Relaxed structures: amorphous Al0.5P0.5O1.22N0.52 on GaN

The learned potential PET-MAD made the insulator by melting and quenching. DFT then relaxed each cell, the stacks only partly.

A periodic stack with two interfaces, and hydrogen caps where the channel is cut (Al23Ga120H18N146O62P23), relaxed in r2SCAN:
392
Lattice="9.5674 5.5237 0 -9.5674 5.5237 0 0 0 47.6032" pbc="T T T"
Ga 1.619 2.718 0.043
Ga -1.609 8.323 0.005
Ga 1.593 8.406 0.02
Ga 0.037 10.936 0.028
Ga 4.803 2.842 0.24
Ga -0.042 5.462 0.173
N 3.232 7.402 0.387
N 0.028 7.362 0.537
N 0.034 1.782 0.587
N -3.081 1.855 0.613
N 1.581 4.595 0.639
N -7.792 4.689 0.59
N -4.744 4.462 0.701
N 7.949 4.596 0.741
N -1.675 4.674 0.662
N 4.802 4.71 0.671
N -6.333 7.374 0.71
N -3.188 7.375 0.706
Ga 3.216 7.381 2.505
Ga -3.182 1.849 2.552
Ga -0.005 1.829 2.567
Ga -7.939 4.627 2.568
Ga -4.785 4.576 2.591
Ga -1.626 4.607 2.611
Ga 1.602 4.599 2.614
Ga 4.795 4.629 2.615
Ga 7.959 4.607 2.63
Ga -6.377 7.35 2.629
Ga -3.184 7.355 2.624
Ga -0.002 7.373 2.595
N 0 0 3.237
N -4.784 2.762 3.237
N -1.595 2.762 3.237
N 1.595 2.762 3.237
N 4.784 2.762 3.237
N -6.378 5.524 3.237
N -3.189 5.524 3.237
N 0 5.524 3.237
N 3.189 5.524 3.237
N 6.378 5.524 3.237
N -1.595 8.286 3.237
N 1.595 8.286 3.237
Ga 0 0 5.194
Ga -4.784 2.762 5.194
Ga -1.595 2.762 5.194
Ga 1.595 2.762 5.194
Ga 4.784 2.762 5.194
Ga -6.378 5.524 5.194
Ga -3.189 5.524 5.194
Ga 0 5.524 5.194
Ga 3.189 5.524 5.194
Ga 6.378 5.524 5.194
Ga -1.595 8.286 5.194
Ga 1.595 8.286 5.194
N -3.189 1.841 5.835
N 0 1.841 5.835
N 3.189 1.841 5.835
N -7.973 4.603 5.835
N -4.784 4.603 5.835
N -1.595 4.603 5.835
N 1.595 4.603 5.835
N 4.784 4.603 5.835
N 7.973 4.603 5.835
N -3.189 7.365 5.835
N 0 7.365 5.835
N 3.189 7.365 5.835
Ga -3.189 1.841 7.792
Ga 0 1.841 7.792
Ga 3.189 1.841 7.792
Ga -7.973 4.603 7.792
Ga -4.784 4.603 7.792
Ga -1.595 4.603 7.792
Ga 1.595 4.603 7.792
Ga 4.784 4.603 7.792
Ga 7.973 4.603 7.792
Ga -3.189 7.365 7.792
Ga 0 7.365 7.792
Ga 3.189 7.365 7.792
N 0 0 8.432
N -4.784 2.762 8.432
N -1.595 2.762 8.432
N 1.595 2.762 8.432
N 4.784 2.762 8.432
N -6.378 5.524 8.432
N -3.189 5.524 8.432
N 0 5.524 8.432
N 3.189 5.524 8.432
N 6.378 5.524 8.432
N -1.595 8.286 8.432
N 1.595 8.286 8.432
Ga 0 0 10.389
Ga -4.784 2.762 10.389
Ga -1.595 2.762 10.389
Ga 1.595 2.762 10.389
Ga 4.784 2.762 10.389
Ga -6.378 5.524 10.389
Ga -3.189 5.524 10.389
Ga 0 5.524 10.389
Ga 3.189 5.524 10.389
Ga 6.378 5.524 10.389
Ga -1.595 8.286 10.389
Ga 1.595 8.286 10.389
N -3.189 1.841 11.029
N 0 1.841 11.029
N 3.189 1.841 11.029
N -7.973 4.603 11.029
N -4.784 4.603 11.029
N -1.595 4.603 11.029
N 1.595 4.603 11.029
N 4.784 4.603 11.029
N 7.973 4.603 11.029
N -3.189 7.365 11.029
N 0 7.365 11.029
N 3.189 7.365 11.029
H -3.189 1.841 12.049
H 0 1.841 12.049
H 3.189 1.841 12.049
H -7.973 4.603 12.049
H -1.595 4.603 12.049
H 4.784 4.603 12.049
H -3.189 7.365 12.049
H 0 7.365 12.049
H 3.189 7.365 12.049
H -3.189 1.841 16.009
H 0 1.841 16.009
H 3.189 1.841 16.009
H -7.973 4.603 16.009
H -1.595 4.603 16.009
H 4.784 4.603 16.009
H -3.189 7.365 16.009
H 0 7.365 16.009
H 3.189 7.365 16.009
N -3.189 1.841 17.029
N 0 1.841 17.029
N 3.189 1.841 17.029
N -7.973 4.603 17.029
N -4.784 4.603 17.029
N -1.595 4.603 17.029
N 1.595 4.603 17.029
N 4.784 4.603 17.029
N 7.973 4.603 17.029
N -3.189 7.365 17.029
N 0 7.365 17.029
N 3.189 7.365 17.029
Ga 0 0 17.669
Ga -4.784 2.762 17.669
Ga -1.595 2.762 17.669
Ga 1.595 2.762 17.669
Ga 4.784 2.762 17.669
Ga -6.378 5.524 17.669
Ga -3.189 5.524 17.669
Ga 0 5.524 17.669
Ga 3.189 5.524 17.669
Ga 6.378 5.524 17.669
Ga -1.595 8.286 17.669
Ga 1.595 8.286 17.669
N 0 0 19.626
N -4.784 2.762 19.626
N -1.595 2.762 19.626
N 1.595 2.762 19.626
N 4.784 2.762 19.626
N -6.378 5.524 19.626
N -3.189 5.524 19.626
N 0 5.524 19.626
N 3.189 5.524 19.626
N 6.378 5.524 19.626
N -1.595 8.286 19.626
N 1.595 8.286 19.626
Ga -3.189 1.841 20.266
Ga 0 1.841 20.266
Ga 3.189 1.841 20.266
Ga -7.973 4.603 20.266
Ga -4.784 4.603 20.266
Ga -1.595 4.603 20.266
Ga 1.595 4.603 20.266
Ga 4.784 4.603 20.266
Ga 7.973 4.603 20.266
Ga -3.189 7.365 20.266
Ga 0 7.365 20.266
Ga 3.189 7.365 20.266
N -3.189 1.841 22.223
N 0 1.841 22.223
N 3.189 1.841 22.223
N -7.973 4.603 22.223
N -4.784 4.603 22.223
N -1.595 4.603 22.223
N 1.595 4.603 22.223
N 4.784 4.603 22.223
N 7.973 4.603 22.223
N -3.189 7.365 22.223
N 0 7.365 22.223
N 3.189 7.365 22.223
Ga 0 0 22.863
Ga -4.784 2.762 22.863
Ga -1.595 2.762 22.863
Ga 1.595 2.762 22.863
Ga 4.784 2.762 22.863
Ga -6.378 5.524 22.863
Ga -3.189 5.524 22.863
Ga 0 5.524 22.863
Ga 3.189 5.524 22.863
Ga 6.378 5.524 22.863
Ga -1.595 8.286 22.863
Ga 1.595 8.286 22.863
N 0 0 24.82
N -4.784 2.762 24.82
N -1.595 2.762 24.82
N 1.595 2.762 24.82
N 4.784 2.762 24.82
N -6.378 5.524 24.82
N -3.189 5.524 24.82
N 0 5.524 24.82
N 3.189 5.524 24.82
N 6.378 5.524 24.82
N -1.595 8.286 24.82
N 1.595 8.286 24.82
Ga -4.787 4.595 25.429
Ga 1.607 4.586 25.442
Ga -3.194 7.369 25.444
Ga -0.023 1.84 25.483
Ga -3.18 1.86 25.468
Ga -7.979 4.61 25.475
Ga -1.606 4.582 25.456
Ga 4.77 4.614 25.477
Ga -6.366 7.371 25.494
Ga -0.002 7.377 25.452
Ga 3.199 7.357 25.498
Ga -1.604 10.119 25.506
N -4.807 4.578 27.333
N -0.086 1.806 27.409
N -3.178 1.896 27.387
N 1.59 4.527 27.365
N -7.994 4.615 27.441
N -1.624 4.58 27.409
N 4.717 4.66 27.437
N -3.212 7.359 27.37
N 0.01 7.372 27.412
N 3.194 7.336 27.491
N -6.317 7.382 27.478
N -1.662 10.064 27.496
Ga -3.234 5.511 27.947
Ga 0.003 5.489 27.858
Ga -6.37 5.519 28.018
Ga 6.328 5.576 28.03
Ga 1.603 8.296 28.042
Ga 1.557 2.677 28.075
Ga -4.77 2.781 28.085
Ga 4.848 2.836 28.076
Ga 3.087 5.481 28.139
Ga 9.518 5.498 28.106
Ga -1.618 8.182 28.108
Ga -1.605 2.77 28.204
O 0.018 5.305 29.664
O 6.046 6.25 29.742
O 1.389 2.162 29.755
O 5.497 3.578 29.769
O -6.048 5.063 29.785
N -3.471 5.525 29.84
O 9.346 5.437 29.924
O 1.788 8.23 29.873
N -4.427 3.087 30.028
O 2.537 5.248 29.998
N -1.877 7.7 29.989
N -1.711 2.618 30.314
P -4.746 4.671 30.494
P -3.26 1.988 30.573
P 1.151 5.18 30.698
Al 0.142 1.542 30.753
P -2.549 6.43 30.846
P -3 8.67 30.794
P 1.607 7.985 31.36
O 7.286 4.285 31.476
O 1.019 6.538 31.551
Al -0.538 10.287 31.594
N 0.773 4.028 31.708
O -1.649 5.569 31.676
N -3.487 7.435 31.74
Al -1.101 3.894 31.834
O -4.856 5.082 31.948
O 0.595 8.943 31.947
N 5.891 7.041 32.076
O 2.953 7.953 32.084
N -0.162 0.809 32.366
O 3.296 2.438 32.429
Al -5.017 6.864 32.756
Al 4.072 6.801 32.872
O -2.36 3.487 33.013
Al 2.071 3.488 33.051
P -3.028 2.177 33.451
N 3.095 5.336 33.583
Al -0.17 1.362 34.097
O 5.117 7.735 34.153
O -2.062 1.448 34.349
N 0.862 2.852 34.258
O -4.776 6.511 34.417
O -2.838 8.056 34.948
P 3.348 5.483 35.159
O 4.828 5.624 35.521
P -3.866 7.164 35.533
N 0.105 0.269 35.654
Al 1.035 3.468 35.904
N 2.854 6.935 35.852
O 2.675 4.349 35.987
Al 4.767 7.392 36.119
O -4.463 3.593 36.193
N 0.818 8.601 36.24
P 0.774 10.146 36.336
N -3.246 5.941 36.397
O -4.864 7.95 36.465
O -0.309 4.1 36.715
P 1.924 7.642 36.929
P -3.923 4.722 37.079
O 1.804 2.469 37.202
Al 3.522 3.249 37.411
O -8.013 5.182 37.592
O 5.17 6.979 37.785
Al 0.728 1.305 37.925
O 1.141 6.557 37.877
O 2.866 8.383 37.856
N -5.237 5.203 38.002
Al -1.212 3.786 38.087
O -2.931 4.051 38.091
O 4 4.789 38.312
O -0.916 1.929 38.457
Al -6.765 4.353 38.819
P 4.92 5.894 38.832
N 3.675 2.164 39.032
O -0.68 10.298 39.033
P -5.028 6.307 39.15
O 6.317 5.333 39.161
P 0.391 6.405 39.276
N -0.685 5.154 39.41
Al 7.815 6.159 39.439
O -3.58 6.734 39.351
O 1.365 1.106 39.635
N -0.617 7.678 39.55
O 1.453 9.18 39.781
O 1.666 3.521 39.888
P -0.056 9.204 39.936
P 2.383 2.191 39.995
Al -2.014 6.426 39.974
O 4.384 6.591 40.106
N -5.802 5.413 40.313
O 1.326 6.077 40.444
Al 0.534 4.41 40.938
O -1.947 1.247 41.097
O -0.465 9.519 41.349
N 2.919 2.012 41.585
O -0.809 3.381 41.627
O -2.407 6.092 41.643
O 3.706 4.588 41.667
Al 4.075 6.382 41.839
P -6.125 5.866 41.852
P -1.088 1.967 42.139
O 3.069 7.875 42.304
P 2.899 3.546 42.422
N -7.317 4.954 42.433
O 0.153 1.165 42.456
O 1.459 4.065 42.48
N -4.857 5.638 42.818
Al 0.24 10.351 42.755
P -3.258 6.042 42.906
O 5.141 6.344 43.184
P 2.494 8.999 43.175
O -1.945 2.16 43.513
O -3.259 7.463 43.533
O 1.041 8.792 43.584
O 8.339 4.87 43.675
N 3.527 3.191 43.811
N -2.792 4.969 43.979
O -6.171 3.705 44.428
Al 6.182 6.742 44.43
Al -4.564 4.479 44.623
Al -2.052 3.541 44.722
Al -3.751 7.429 45.205
Al -1.528 9.811 45.191
P 3.256 3.556 45.273
N -3.742 2.851 45.483
O 3.118 5.03 45.738
O 6.775 5.563 45.734
O -2.268 8.269 45.845
O 2.11 2.721 45.876
O 4.642 3.079 45.958
O -0.852 3.519 45.966
N -4.535 5.865 46.014
O -0.073 9.772 46.22
Ga -4.54 2.767 47.284
Ga -1.511 2.823 47.532
Ga -6.062 5.613 47.493
Ga -3.325 5.548 47.569
Ga 3.183 5.52 47.552
Ga 6.447 5.56 47.59

A periodic stack with two interfaces, and hydrogen caps where the channel is cut (Al23Ga120H18N146O62P23), relaxed in r2SCAN:
392
Lattice="9.5674 5.5237 0 -9.5674 5.5237 0 0 0 47.0241" pbc="T T T"
Ga 1.567 2.78 0.033
Ga -3.187 5.486 0.044
Ga -9.491 5.511 0.094
Ga -6.3 5.673 0.061
Ga -1.535 8.174 0.06
Ga 0.027 5.529 0.162
N 6.367 7.342 0.448
N 4.812 4.629 0.523
N 1.644 4.628 0.639
N 3.197 7.369 0.594
N -1.518 10.069 0.647
N -0.02 1.838 0.704
N 3.213 1.969 0.669
N -7.88 4.649 0.674
N -4.775 4.6 0.675
N -1.542 4.557 0.696
N -3.179 7.332 0.715
N 0.091 7.36 0.705
Ga 4.785 4.604 2.534
Ga 6.371 7.362 2.526
Ga -0.006 1.844 2.623
Ga 3.197 1.861 2.599
Ga -7.957 4.604 2.598
Ga -4.783 4.599 2.599
Ga -1.593 4.594 2.624
Ga 1.61 4.607 2.599
Ga -3.195 7.361 2.613
Ga 0.015 7.375 2.624
Ga 3.186 7.367 2.552
Ga -1.585 10.119 2.591
N 0 0 3.237
N -4.784 2.762 3.237
N -1.595 2.762 3.237
N 1.595 2.762 3.237
N 4.784 2.762 3.237
N -6.378 5.524 3.237
N -3.189 5.524 3.237
N 0 5.524 3.237
N 3.189 5.524 3.237
N 6.378 5.524 3.237
N -1.595 8.286 3.237
N 1.595 8.286 3.237
Ga 0 0 5.194
Ga -4.784 2.762 5.194
Ga -1.595 2.762 5.194
Ga 1.595 2.762 5.194
Ga 4.784 2.762 5.194
Ga -6.378 5.524 5.194
Ga -3.189 5.524 5.194
Ga 0 5.524 5.194
Ga 3.189 5.524 5.194
Ga 6.378 5.524 5.194
Ga -1.595 8.286 5.194
Ga 1.595 8.286 5.194
N -3.189 1.841 5.835
N 0 1.841 5.835
N 3.189 1.841 5.835
N -7.973 4.603 5.835
N -4.784 4.603 5.835
N -1.595 4.603 5.835
N 1.595 4.603 5.835
N 4.784 4.603 5.835
N 7.973 4.603 5.835
N -3.189 7.365 5.835
N 0 7.365 5.835
N 3.189 7.365 5.835
Ga -3.189 1.841 7.791
Ga 0 1.841 7.791
Ga 3.189 1.841 7.791
Ga -7.973 4.603 7.791
Ga -4.784 4.603 7.791
Ga -1.595 4.603 7.791
Ga 1.595 4.603 7.791
Ga 4.784 4.603 7.791
Ga 7.973 4.603 7.791
Ga -3.189 7.365 7.791
Ga 0 7.365 7.791
Ga 3.189 7.365 7.791
N 0 0 8.432
N -4.784 2.762 8.432
N -1.595 2.762 8.432
N 1.595 2.762 8.432
N 4.784 2.762 8.432
N -6.378 5.524 8.432
N -3.189 5.524 8.432
N 0 5.524 8.432
N 3.189 5.524 8.432
N 6.378 5.524 8.432
N -1.595 8.286 8.432
N 1.595 8.286 8.432
Ga 0 0 10.389
Ga -4.784 2.762 10.389
Ga -1.595 2.762 10.389
Ga 1.595 2.762 10.389
Ga 4.784 2.762 10.389
Ga -6.378 5.524 10.389
Ga -3.189 5.524 10.389
Ga 0 5.524 10.389
Ga 3.189 5.524 10.389
Ga 6.378 5.524 10.389
Ga -1.595 8.286 10.389
Ga 1.595 8.286 10.389
N -3.189 1.841 11.029
N 0 1.841 11.029
N 3.189 1.841 11.029
N -7.973 4.603 11.029
N -4.784 4.603 11.029
N -1.595 4.603 11.029
N 1.595 4.603 11.029
N 4.784 4.603 11.029
N 7.973 4.603 11.029
N -3.189 7.365 11.029
N 0 7.365 11.029
N 3.189 7.365 11.029
H -3.189 1.841 12.049
H 0 1.841 12.049
H 3.189 1.841 12.049
H -7.973 4.603 12.049
H -1.595 4.603 12.049
H 4.784 4.603 12.049
H -3.189 7.365 12.049
H 0 7.365 12.049
H 3.189 7.365 12.049
H -3.189 1.841 16.009
H 0 1.841 16.009
H 3.189 1.841 16.009
H -7.973 4.603 16.009
H -1.595 4.603 16.009
H 4.784 4.603 16.009
H -3.189 7.365 16.009
H 0 7.365 16.009
H 3.189 7.365 16.009
N -3.189 1.841 17.029
N 0 1.841 17.029
N 3.189 1.841 17.029
N -7.973 4.603 17.029
N -4.784 4.603 17.029
N -1.595 4.603 17.029
N 1.595 4.603 17.029
N 4.784 4.603 17.029
N 7.973 4.603 17.029
N -3.189 7.365 17.029
N 0 7.365 17.029
N 3.189 7.365 17.029
Ga 0 0 17.669
Ga -4.784 2.762 17.669
Ga -1.595 2.762 17.669
Ga 1.595 2.762 17.669
Ga 4.784 2.762 17.669
Ga -6.378 5.524 17.669
Ga -3.189 5.524 17.669
Ga 0 5.524 17.669
Ga 3.189 5.524 17.669
Ga 6.378 5.524 17.669
Ga -1.595 8.286 17.669
Ga 1.595 8.286 17.669
N 0 0 19.626
N -4.784 2.762 19.626
N -1.595 2.762 19.626
N 1.595 2.762 19.626
N 4.784 2.762 19.626
N -6.378 5.524 19.626
N -3.189 5.524 19.626
N 0 5.524 19.626
N 3.189 5.524 19.626
N 6.378 5.524 19.626
N -1.595 8.286 19.626
N 1.595 8.286 19.626
Ga -3.189 1.841 20.266
Ga 0 1.841 20.266
Ga 3.189 1.841 20.266
Ga -7.973 4.603 20.266
Ga -4.784 4.603 20.266
Ga -1.595 4.603 20.266
Ga 1.595 4.603 20.266
Ga 4.784 4.603 20.266
Ga 7.973 4.603 20.266
Ga -3.189 7.365 20.266
Ga 0 7.365 20.266
Ga 3.189 7.365 20.266
N -3.189 1.841 22.223
N 0 1.841 22.223
N 3.189 1.841 22.223
N -7.973 4.603 22.223
N -4.784 4.603 22.223
N -1.595 4.603 22.223
N 1.595 4.603 22.223
N 4.784 4.603 22.223
N 7.973 4.603 22.223
N -3.189 7.365 22.223
N 0 7.365 22.223
N 3.189 7.365 22.223
Ga 0 0 22.863
Ga -4.784 2.762 22.863
Ga -1.595 2.762 22.863
Ga 1.595 2.762 22.863
Ga 4.784 2.762 22.863
Ga -6.378 5.524 22.863
Ga -3.189 5.524 22.863
Ga 0 5.524 22.863
Ga 3.189 5.524 22.863
Ga 6.378 5.524 22.863
Ga -1.595 8.286 22.863
Ga 1.595 8.286 22.863
N 0 0 24.82
N -4.784 2.762 24.82
N -1.595 2.762 24.82
N 1.595 2.762 24.82
N 4.784 2.762 24.82
N -6.378 5.524 24.82
N -3.189 5.524 24.82
N 0 5.524 24.82
N 3.189 5.524 24.82
N 6.378 5.524 24.82
N -1.595 8.286 24.82
N 1.595 8.286 24.82
Ga -0.005 1.838 25.383
Ga 3.206 1.858 25.427
Ga -0.002 7.363 25.408
Ga -3.184 1.85 25.479
Ga -4.799 4.608 25.502
Ga -1.612 4.619 25.491
Ga 1.58 4.594 25.479
Ga 4.787 4.604 25.481
Ga 7.964 4.608 25.455
Ga -3.205 7.359 25.483
Ga 3.185 7.356 25.51
Ga 1.576 10.119 25.455
N -0.046 1.84 27.258
N -0.029 7.349 27.295
N 3.255 1.923 27.35
N 1.516 4.544 27.446
N 4.787 4.644 27.427
N 7.914 4.611 27.384
N -3.244 7.361 27.444
N 1.506 10.085 27.402
N -3.185 1.923 27.463
N -4.922 4.619 27.498
N -1.693 4.664 27.468
N 3.16 7.32 27.575
Ga -1.62 8.286 27.912
Ga 1.547 2.631 27.966
Ga -1.527 2.824 27.982
Ga -0.058 5.546 28.029
Ga -6.563 5.631 27.984
Ga 1.5 8.261 28.04
Ga -0.053 0.066 28.056
Ga -4.808 2.784 28.102
Ga 4.805 2.824 28.099
Ga 3.142 5.416 28.113
Ga 6.383 5.59 28.09
Ga -3.309 5.561 28.221
O 1.69 1.026 29.17
O 8.419 5.918 29.59
O -0.711 2.861 29.701
O -1.5 8.134 29.726
O 2.818 4.712 29.839
O -0.127 5.985 29.816
O 5.539 6.047 29.763
O 1.019 8.242 29.84
O 4.748 3.134 29.997
O -3.812 5.6 29.96
O -4.515 2.936 30.179
P -0.25 7.449 30.316
P -0.989 1.598 30.577
P 3.54 3.708 30.76
P 5.775 7.154 30.797
Al -7.682 6.541 30.911
O -6.584 5.093 30.992
Al -4.741 4.702 31.055
O 2.614 2.569 31.177
N -2.361 1.837 31.349
O 0.214 1.285 31.479
O -0.425 7.473 31.796
O 4.806 6.823 32.005
N 3.772 4.423 32.212
Al -6.834 4.107 32.509
O 2.118 8.106 32.684
N -4.99 4.377 32.859
P 4.753 5.487 32.893
Al 0.685 7.293 33.149
O 6.171 5.081 33.197
O 0.959 5.639 33.432
O -7.671 5.313 33.475
Al 2.354 4.749 33.577
O 1.863 3.205 34.231
N 3.849 5.819 34.203
P -4.656 4.203 34.389
O -0.307 8.073 34.357
N -0.758 2.9 34.597
N -3.137 4.285 34.797
O 4.377 8.276 34.8
Al 6.676 4.903 34.937
P -7.666 5.248 35.017
O -1.153 10.348 35.042
P 0.766 2.661 35.157
P -1.648 4.056 35.21
N -5.866 5.192 35.363
P 4.455 6.808 35.365
N 1.202 1.108 35.525
P -0.337 9.096 35.486
O 5.982 3.52 35.602
O 5.913 6.435 35.567
N 1.214 9.564 35.763
N -1.026 5.033 36.241
O 3.589 6.815 36.58
N 0.871 3.186 36.726
O -4.092 6.514 36.654
O -1.085 8.423 36.667
Al -2.921 7.997 36.761
P -5.323 5.686 36.914
Al 1.26 1.435 37.349
P 0.153 4.597 37.293
O 1.199 5.746 37.359
O -6.49 6.603 37.572
N -5.121 4.411 37.853
Al 2.541 6.704 37.997
O -3.327 8.385 38.423
N 0.342 0.288 38.477
O -2.177 1.414 38.66
N -0.428 4.22 38.7
N 2.311 8.411 38.833
O 3.63 5.533 38.922
N -2.355 6.088 38.866
P -6.026 3.928 39.041
O 2.651 3.186 39.118
P 8.544 6.113 39.285
Al 1.065 9.842 39.414
P -3.231 7.26 39.456
P -1.437 5.038 39.604
O -6.841 5.165 39.639
Al -6.378 6.989 39.644
P 3.002 4.502 39.837
O 7.985 4.782 39.84
O -4.677 6.854 39.84
Al -2.344 2.289 40.266
O -5.137 3.55 40.295
O 1.716 5.387 40.26
O -2.307 3.995 40.366
O -0.734 1.518 40.524
O -2.61 7.827 40.746
N -0.627 5.847 40.812
O 2.244 1.589 41.183
O 3.639 4.078 41.157
O 5.784 7.285 41.159
N 0.587 9.773 41.222
P 0.78 5.609 41.549
Al -1.317 9.979 41.619
P 4.757 8.294 41.684
Al -1.522 7.106 41.94
Al -8.241 5.83 42.078
Al 2.452 3.087 42.161
O 0.842 7.035 42.233
Al 1.757 8.608 42.206
N 3.438 7.728 42.382
O -4.061 3.763 42.57
N 1.25 4.489 42.594
O 7.731 5.761 42.581
O -1.739 8.679 42.813
O -7.27 4.633 43.002
O 0.572 1.531 43.155
N -1.808 5.883 43.207
O -4.627 6.353 43.175
Al -3.455 5.082 43.527
O 3.171 2.492 43.59
Al 7.059 6.222 44.054
Al 3.818 7.079 44.17
O 5.43 6.597 44.292
P -5.373 7.096 44.315
Al 1.318 4.694 44.441
Al -2.654 8.726 44.405
P 0.245 1.753 44.639
Al -6.78 4.332 44.66
P -1.583 6.09 44.764
O -1.339 1.966 44.864
O 2.74 5.744 45.004
N -4.365 8.107 45.069
O 4.065 8.621 45.138
N 1.026 3.017 45.241
O 7.058 4.815 45.179
O -0.112 5.512 45.232
N -6.088 5.948 45.223
O 1.516 8.762 45.185
O 0.516 0.408 45.34
N -2.792 5.105 45.289
N -1.542 7.59 45.3
Ga -4.841 2.826 46.904
Ga 6.468 5.421 46.906
Ga 3.192 5.56 46.937
Ga -4.703 8.278 46.937
Ga -1.57 2.748 47.011
Ga 1.601 8.335 46.95
